Relaxed structures: Zn0.5Cd0.5Se/Zn0.25Cd0.3125Mg0.4375Se on InP(001)

Each layer is strained to the substrate's lattice, and an alloy is one quasirandom cell.

Bulk Zn0.25Cd0.3125Mg0.4375Se, strained in its (001) plane (5 Cd, 7 Mg, 16 Se and 4 Zn atoms), relaxed in r2SCAN+rVV10:
32
Lattice="8.3226 0 0 0 8.3226 0 0 0 11.9297" pbc="T T T"
Zn 0.021 0.005 0.795
Zn 4.154 0.009 0.81
Cd 0.015 4.165 0.821
Mg 4.16 4.161 0.799
Se 6.252 8.316 2.143
Se 2.083 0.062 2.198
Se 6.178 4.162 2.325
Se 2.153 4.111 2.364
Zn 2.113 2.043 3.708
Mg 6.238 2.025 3.695
Mg 2.095 6.294 3.716
Mg 6.206 6.294 3.711
Se 0.067 2.121 5.088
Se 8.311 6.176 5.132
Se 4.117 2.013 5.18
Se 4.154 6.313 5.234
Zn 4.144 0.018 6.623
Mg 4.163 4.159 6.65
Cd 8.315 8.322 6.645
Mg 0.001 4.144 6.679
Se 2.09 4.151 8.145
Se 2.189 8.306 8.086
Se 6.114 8.28 8.102
Se 6.236 4.22 8.175
Cd 2.115 2.035 9.713
Cd 6.218 2.053 9.688
Cd 2.103 6.256 9.736
Mg 6.195 6.29 9.716
Se 8.27 6.355 11.249
Se 0.001 1.975 11.273
Se 4.17 2.022 11.344
Se 4.2 6.306 11.329

A superlattice of the two layers (18 Cd, 11 Mg, 48 Se and 19 Zn atoms), relaxed in r2SCAN:
96
Lattice="8.3226 0 0 0 8.3226 0 0 0 35.4869" pbc="T T T"
Zn 0.041 0.033 0.747
Cd 0.048 4.12 0.721
Cd 4.115 4.11 0.737
Cd 4.116 0.03 0.799
Se 6.369 0.117 2.182
Se 1.949 0.001 2.308
Se 6.247 4.049 2.289
Se 2.077 4.163 2.416
Zn 6.288 2.05 3.695
Zn 2.045 2.051 3.708
Zn 2.043 6.275 3.715
Cd 6.294 6.278 3.707
Se 4.166 1.96 4.987
Se 0.004 2.08 5.115
Se 4.051 6.353 5.113
Se 0.124 6.24 5.243
Zn 0.035 0.038 6.526
Zn 4.127 0.037 6.516
Zn 0.035 4.12 6.532
Cd 4.118 4.114 6.525
Se 6.243 0.004 7.804
Se 2.081 0.122 7.928
Se 6.357 4.162 7.928
Se 1.956 4.049 8.054
Zn 2.045 2.046 9.469
Cd 6.299 2.04 9.489
Cd 2.036 6.289 9.467
Cd 6.299 6.289 9.481
Se 4.049 2.092 10.876
Se 0.133 1.958 11.028
Se 4.164 6.22 11.014
Se 0.009 6.35 11.166
Cd 4.113 0.04 12.531
Zn 0.045 0.034 12.572
Cd 0.045 4.11 12.576
Cd 4.105 4.107 12.584
Se 6.337 0.125 13.957
Se 1.985 0.006 14.097
Se 6.238 4.041 14.135
Se 2.073 4.166 14.274
Zn 2.062 2.027 15.53
Zn 6.258 2.018 15.514
Zn 2.058 6.309 15.536
Cd 6.246 6.306 15.504
Se 4.161 1.984 16.857
Se 8.318 1.972 16.887
Se 0.101 6.349 17.002
Se 4.044 6.323 16.98
Mg 4.126 4.117 18.305
Zn 0.031 0.037 18.405
Zn 4.128 0.035 18.365
Cd 0.032 4.122 18.423
Se 6.23 0.006 19.703
Se 2.091 0.089 19.806
Se 6.142 4.156 19.847
Se 2.179 4.091 19.948
Mg 6.204 6.28 21.249
Mg 6.211 2.042 21.26
Zn 2.114 2.051 21.319
Mg 2.11 6.285 21.278
Se 0.04 2.131 22.659
Se 8.309 6.181 22.677
Se 4.123 2.02 22.778
Se 4.166 6.309 22.8
Zn 4.15 0.01 24.205
Cd 8.307 0 24.213
Mg 4.165 4.165 24.236
Mg 8.32 4.157 24.238
Se 2.084 4.162 25.712
Se 6.241 4.224 25.746
Se 2.187 8.316 25.662
Se 6.113 8.278 25.692
Cd 2.125 2.052 27.296
Cd 6.203 2.062 27.273
Cd 2.122 6.263 27.316
Mg 6.201 6.278 27.294
Se 8.321 1.98 28.845
Se 8.272 6.367 28.81
Se 4.216 6.283 28.926
Se 4.17 2.046 28.958
Zn 0.015 0.008 30.299
Zn 4.172 0.002 30.324
Cd 0.001 4.18 30.303
Mg 4.159 4.167 30.39
Se 2.079 0.03 31.69
Se 6.264 8.315 31.674
Se 2.097 4.12 31.9
Se 6.218 4.173 31.885
Zn 2.061 2.013 33.185
Mg 6.274 2.023 33.238
Mg 2.06 6.296 33.262
Mg 6.27 6.304 33.272
Se 4.088 2.042 34.581
Se 0.09 1.954 34.677
Se 4.16 6.258 34.694
Se 0.01 6.36 34.788
